Relaxed structures from a DFT study of CH3OH adsorbed on Ni/Si-terminated NiSi(010) (axes b < a < c)

They can include metastable forms and reference structures, such as a clean host or a free molecule. Learned potentials proposed many of the starting structures, and made any amorphous part.

A slab (CH4Ni40OSi40), relaxed in rev-vdW-DF2 with the first 32 atoms held:
86
Lattice="11.2008 0 0 -5.6004 10.3126 0 0 0 22.5" pbc="T T F"
Ni 1.742 0.04 6
Ni 7.342 0.04 6
Si -0.473 0.931 6
Si 5.128 0.931 6
Ni 1.058 2.618 6
Ni 6.659 2.618 6
Si 3.273 3.509 6
Si 8.873 3.509 6
Ni 1.742 5.196 6
Ni 7.343 5.196 6
Si -0.473 6.087 6
Si 5.128 6.087 6
Ni 1.058 7.774 6
Ni 6.659 7.774 6
Si -2.328 8.666 6
Si 3.273 8.666 6
Si 2.328 1.647 7.682
Si 7.928 1.647 7.682
Ni -1.058 2.538 7.682
Ni 4.542 2.538 7.682
Si 0.473 4.225 7.682
Si 6.073 4.225 7.682
Ni -1.742 5.117 7.682
Ni 3.858 5.117 7.682
Si -3.273 6.803 7.682
Si 2.328 6.803 7.682
Ni -1.058 7.695 7.682
Ni 4.542 7.695 7.682
Si 0.473 9.382 7.682
Si 6.073 9.382 7.682
Ni -1.742 10.273 7.682
Ni 3.858 10.273 7.682
Si -0.444 0.94 9.338
Si 8.873 3.528 9.342
Ni 1.753 5.202 9.344
Ni 7.345 5.208 9.348
Si -0.459 6.098 9.343
Si 5.139 6.094 9.337
Ni 6.658 7.785 9.349
Si 3.253 8.67 9.346
Ni 1.756 0.048 9.364
Ni 7.327 0.051 9.402
Si 5.118 0.948 9.362
Ni 1.072 2.631 9.363
Ni 6.652 2.629 9.371
Si 3.275 3.497 9.366
Ni 1.047 7.789 9.353
Si -2.329 8.671 9.358
Si 8.005 1.689 11.01
Ni -1.038 2.564 10.998
Si 0.487 4.245 11.038
Si 6.053 4.231 11.025
Ni -1.712 5.136 11.011
Ni 3.864 5.12 11.002
Si -3.28 6.792 11.042
Si 2.326 6.791 11.031
Ni -1.093 7.691 11.045
Ni 4.513 7.678 11.005
Si 6.051 9.356 11.026
Ni 3.891 10.279 10.994
Si 2.321 1.636 11.079
Ni 4.509 2.547 11.107
Si 0.439 9.346 11.061
Ni -1.726 10.283 11.059
Ni 7.405 0.085 12.481
Ni 6.738 2.693 12.549
Ni 1.7 0.04 12.581
Si -0.4 0.92 12.643
Si 5.317 0.96 12.601
Ni 1.044 2.674 12.597
Ni 7.336 5.211 12.568
Ni 1.725 5.256 12.607
Ni 1.073 7.801 12.591
Ni 6.6 7.771 12.568
Si 3.207 8.637 12.648
Si 3.174 3.542 12.698
Si 8.87 3.521 12.688
Si 5.175 6.022 12.68
Si -0.413 6.078 12.688
Si -2.488 8.598 12.669
H -1.846 10.288 14.123
O 4.492 0.66 14.275
H 0.19 9.705 15.345
C 5.296 0.366 15.463
H 6.04 1.166 15.536
H 4.619 0.38 16.325

A slab (CH4Ni40OSi40), relaxed in rev-vdW-DF2 with the first 32 atoms held:
86
Lattice="11.2008 0 0 -5.6004 10.3126 0 0 0 22.5" pbc="T T F"
Ni 1.742 0.04 6
Ni 7.342 0.04 6
Si -0.473 0.931 6
Si 5.128 0.931 6
Ni 1.058 2.618 6
Ni 6.659 2.618 6
Si 3.273 3.509 6
Si 8.873 3.509 6
Ni 1.742 5.196 6
Ni 7.343 5.196 6
Si -0.473 6.087 6
Si 5.128 6.087 6
Ni 1.058 7.774 6
Ni 6.659 7.774 6
Si -2.328 8.666 6
Si 3.273 8.666 6
Si 2.328 1.647 7.682
Si 7.928 1.647 7.682
Ni -1.058 2.538 7.682
Ni 4.542 2.538 7.682
Si 0.473 4.225 7.682
Si 6.073 4.225 7.682
Ni -1.742 5.117 7.682
Ni 3.858 5.117 7.682
Si -3.273 6.803 7.682
Si 2.328 6.803 7.682
Ni -1.058 7.695 7.682
Ni 4.542 7.695 7.682
Si 0.473 9.382 7.682
Si 6.073 9.382 7.682
Ni -1.742 10.273 7.682
Ni 3.858 10.273 7.682
Ni 7.353 0.045 9.344
Ni 1.745 0.051 9.348
Si -0.462 0.937 9.338
Si 5.142 0.942 9.344
Ni 1.058 2.628 9.348
Si 8.853 3.514 9.346
Si -0.444 6.097 9.338
Si -2.328 8.684 9.343
Ni 6.648 2.633 9.353
Si 3.271 3.514 9.358
Ni 1.756 5.205 9.364
Ni 7.327 5.207 9.402
Si 5.118 6.105 9.361
Ni 1.072 7.787 9.362
Ni 6.652 7.786 9.371
Si 3.275 8.653 9.366
Si 2.32 1.635 11.042
Si 7.927 1.635 11.031
Ni -1.088 2.522 11.005
Ni 4.507 2.535 11.046
Si 0.45 4.2 11.025
Ni -1.71 5.123 10.993
Si -3.196 6.846 11.01
Ni -1.038 7.72 10.999
Si 0.487 9.401 11.038
Si 6.053 9.387 11.025
Ni -1.712 10.292 11.011
Ni 3.864 10.276 11.002
Si 6.038 4.19 11.062
Ni 3.874 5.126 11.056
Si 2.321 6.793 11.078
Ni 4.509 7.703 11.107
Ni 7.404 5.242 12.481
Ni 6.738 7.849 12.55
Ni 1.736 0.054 12.568
Ni 7.327 0.1 12.607
Ni 0.999 2.614 12.568
Ni 6.673 2.645 12.59
Si 8.807 3.481 12.648
Ni 1.7 5.196 12.579
Si -0.399 6.076 12.642
Si 5.316 6.117 12.601
Ni 1.044 7.83 12.598
Si -0.426 0.866 12.68
Si 5.188 0.921 12.688
Si 3.111 3.442 12.667
Si -2.331 8.678 12.689
Si 3.175 8.698 12.698
H 3.746 5.14 14.119
O 4.491 5.816 14.274
H 5.788 4.532 15.326
C 5.292 5.503 15.459
H 6.036 6.302 15.546
H 4.614 5.503 16.319

A slab (CH4Ni40OSi40), relaxed in rev-vdW-DF2 with the first 32 atoms held:
86
Lattice="11.2008 0 0 -5.6004 10.3126 0 0 0 22.5" pbc="T T F"
Ni 1.742 0.04 6
Ni 7.342 0.04 6
Si -0.473 0.931 6
Si 5.128 0.931 6
Ni 1.058 2.618 6
Ni 6.659 2.618 6
Si 3.273 3.509 6
Si 8.873 3.509 6
Ni 1.742 5.196 6
Ni 7.343 5.196 6
Si -0.473 6.087 6
Si 5.128 6.087 6
Ni 1.058 7.774 6
Ni 6.659 7.774 6
Si -2.328 8.666 6
Si 3.273 8.666 6
Si 2.328 1.647 7.682
Si 7.928 1.647 7.682
Ni -1.058 2.538 7.682
Ni 4.542 2.538 7.682
Si 0.473 4.225 7.682
Si 6.073 4.225 7.682
Ni -1.742 5.117 7.682
Ni 3.858 5.117 7.682
Si -3.273 6.803 7.682
Si 2.328 6.803 7.682
Ni -1.058 7.695 7.682
Ni 4.542 7.695 7.682
Si 0.473 9.382 7.682
Si 6.073 9.382 7.682
Ni -1.742 10.273 7.682
Ni 3.858 10.273 7.682
Ni 1.747 0.049 9.343
Ni 7.352 0.046 9.345
Si -0.46 0.939 9.335
Si 5.142 0.94 9.344
Ni 1.058 2.629 9.349
Si 8.854 3.515 9.346
Si -0.448 6.099 9.34
Si -2.326 8.681 9.345
Ni 6.648 2.633 9.351
Si 3.272 3.516 9.359
Ni 1.756 5.206 9.372
Ni 7.327 5.207 9.4
Si 5.12 6.103 9.362
Ni 1.071 7.787 9.36
Ni 6.653 7.785 9.373
Si 3.274 8.656 9.364
Si 2.315 1.622 11.037
Si 7.925 1.637 11.031
Ni -1.089 2.522 11.006
Ni 4.51 2.533 11.046
Si 0.441 4.203 11.025
Ni -1.716 5.123 10.997
Si -3.199 6.843 11.014
Ni -1.039 7.719 11.008
Si 0.491 9.394 11.044
Si 6.054 9.393 11.024
Ni -1.711 10.289 11.013
Ni 3.865 10.281 10.997
Si 6.048 4.186 11.062
Ni 3.88 5.13 11.068
Si 2.327 6.803 11.076
Ni 4.514 7.706 11.098
Ni 7.4 5.244 12.495
Ni 6.73 7.849 12.548
Ni 1.73 0.055 12.577
Ni 7.328 0.101 12.607
Ni 1.001 2.614 12.565
Ni 6.675 2.642 12.594
Si 3.104 3.457 12.63
Ni 1.705 5.207 12.571
Si -0.396 6.074 12.646
Si 5.311 6.114 12.604
Ni 1.057 7.824 12.61
Si -0.432 0.867 12.687
Si 5.188 0.918 12.688
Si 8.808 3.482 12.654
Si -2.338 8.678 12.69
Si 3.185 8.709 12.691
H 3.499 5.597 14.121
O 4.471 5.82 14.274
H 4.168 7.61 15.338
C 4.722 6.667 15.441
H 5.802 6.855 15.449
H 4.414 6.106 16.33

A slab (CH4Ni40OSi40), relaxed in rev-vdW-DF2 with the first 32 atoms held:
86
Lattice="11.2008 0 0 -5.6004 10.3126 0 0 0 22.5" pbc="T T F"
Ni 1.742 0.04 6
Ni 7.342 0.04 6
Si -0.473 0.931 6
Si 5.128 0.931 6
Ni 1.058 2.618 6
Ni 6.659 2.618 6
Si 3.273 3.509 6
Si 8.873 3.509 6
Ni 1.742 5.196 6
Ni 7.343 5.196 6
Si -0.473 6.087 6
Si 5.128 6.087 6
Ni 1.058 7.774 6
Ni 6.659 7.774 6
Si -2.328 8.666 6
Si 3.273 8.666 6
Si 2.328 1.647 7.682
Si 7.928 1.647 7.682
Ni -1.058 2.538 7.682
Ni 4.542 2.538 7.682
Si 0.473 4.225 7.682
Si 6.073 4.225 7.682
Ni -1.742 5.117 7.682
Ni 3.858 5.117 7.682
Si -3.273 6.803 7.682
Si 2.328 6.803 7.682
Ni -1.058 7.695 7.682
Ni 4.542 7.695 7.682
Si 0.473 9.382 7.682
Si 6.073 9.382 7.682
Ni -1.742 10.273 7.682
Ni 3.858 10.273 7.682
Ni 7.343 0.048 9.347
Ni 1.751 0.052 9.35
Si -0.444 0.931 9.339
Si 8.851 3.521 9.333
Si -0.457 6.096 9.341
Si -2.335 8.686 9.349
Si 3.265 8.669 9.346
Si 5.127 0.935 9.359
Ni 1.066 2.627 9.369
Ni 6.648 2.629 9.354
Si 3.266 3.505 9.356
Ni 1.754 5.205 9.35
Ni 7.341 5.208 9.356
Si 5.137 6.099 9.354
Ni 1.062 7.788 9.357
Ni 6.661 7.799 9.374
Si 7.938 1.642 11.026
Ni 4.511 2.53 11.041
Ni -1.078 2.554 10.978
Si 0.458 4.24 11.02
Si 6.056 4.207 11.042
Ni -1.722 5.128 11.015
Ni 3.87 5.116 11.03
Si -3.268 6.785 11.034
Si 2.348 6.801 11.04
Ni -1.069 7.706 11.002
Ni 4.539 7.715 11.025
Si 0.484 9.38 11.043
Ni 3.878 10.284 10.989
Si 2.303 1.586 11.089
Si -5.108 9.42 11.09
Ni -1.721 10.276 11.062
Ni 7.376 0.075 12.583
Ni 1.009 2.667 12.553
Ni 6.686 2.652 12.581
Ni 1.726 5.237 12.576
Ni 7.345 5.213 12.574
Ni 1.071 7.811 12.577
Ni 6.65 7.787 12.573
Si -2.439 8.623 12.62
Si 5.248 0.916 12.663
Si -0.489 0.95 12.665
Si 3.16 3.492 12.661
Si 8.819 3.483 12.656
Si -0.404 6.087 12.659
Si 5.205 6.053 12.658
Si 3.211 8.643 12.668
Ni 1.671 0.076 12.765
H 2.557 1.596 14.645
O 2.207 0.686 14.761
H -1.551 10.121 15.298
C -2.57 10.27 15.694
H -3.05 9.295 15.838
H 3.075 0.495 16.651

A slab (CH4Ni40OSi40), relaxed in rev-vdW-DF2 with the first 32 atoms held:
86
Lattice="11.2008 0 0 -5.6004 10.3126 0 0 0 22.5" pbc="T T F"
Ni 1.742 0.04 6
Ni 7.342 0.04 6
Si -0.473 0.931 6
Si 5.128 0.931 6
Ni 1.058 2.618 6
Ni 6.659 2.618 6
Si 3.273 3.509 6
Si 8.873 3.509 6
Ni 1.742 5.196 6
Ni 7.343 5.196 6
Si -0.473 6.087 6
Si 5.128 6.087 6
Ni 1.058 7.774 6
Ni 6.659 7.774 6
Si -2.328 8.666 6
Si 3.273 8.666 6
Si 2.328 1.647 7.682
Si 7.928 1.647 7.682
Ni -1.058 2.538 7.682
Ni 4.542 2.538 7.682
Si 0.473 4.225 7.682
Si 6.073 4.225 7.682
Ni -1.742 5.117 7.682
Ni 3.858 5.117 7.682
Si -3.273 6.803 7.682
Si 2.328 6.803 7.682
Ni -1.058 7.695 7.682
Ni 4.542 7.695 7.682
Si 0.473 9.382 7.682
Si 6.073 9.382 7.682
Ni -1.742 10.273 7.682
Ni 3.858 10.273 7.682
Si -0.444 0.94 9.338
Si 8.873 3.528 9.342
Ni 1.753 5.202 9.344
Ni 7.345 5.208 9.347
Si -0.459 6.098 9.343
Si 5.139 6.093 9.337
Ni 6.658 7.785 9.348
Si 3.253 8.67 9.346
Ni 1.756 0.048 9.364
Ni 7.327 0.051 9.402
Si 5.118 0.948 9.361
Ni 1.072 2.631 9.363
Ni 6.652 2.629 9.371
Si 3.276 3.497 9.367
Ni 1.047 7.79 9.353
Si -2.329 8.671 9.358
Si 8.006 1.689 11.01
Ni -1.038 2.564 10.998
Si 0.487 4.245 11.038
Si 6.053 4.231 11.025
Ni -1.712 5.136 11.011
Ni 3.865 5.12 11.002
Si -3.281 6.791 11.042
Si 2.326 6.791 11.031
Ni -1.093 7.692 11.046
Ni 4.513 7.678 11.004
Si 6.051 9.356 11.025
Ni 3.891 10.279 10.993
Si 2.321 1.636 11.079
Ni 4.509 2.546 11.109
Si 0.439 9.347 11.062
Ni -1.726 10.283 11.058
Ni 7.406 0.085 12.481
Ni 1.7 0.041 12.581
Si -0.4 0.92 12.642
Si 5.319 0.96 12.601
Ni 1.044 2.674 12.598
Ni 6.74 2.693 12.55
Ni 7.337 5.211 12.568
Ni 1.725 5.256 12.607
Ni 1.073 7.801 12.591
Ni 6.599 7.771 12.568
Si 3.208 8.636 12.648
Si 3.174 3.542 12.698
Si 8.872 3.522 12.689
Si 5.175 6.022 12.68
Si -0.413 6.078 12.688
Si -2.491 8.599 12.666
H 3.73 0.005 14.11
O 4.493 0.659 14.274
H 0.103 9.602 15.321
C 5.288 0.298 15.45
H 6.094 1.036 15.514
H 4.627 0.359 16.322
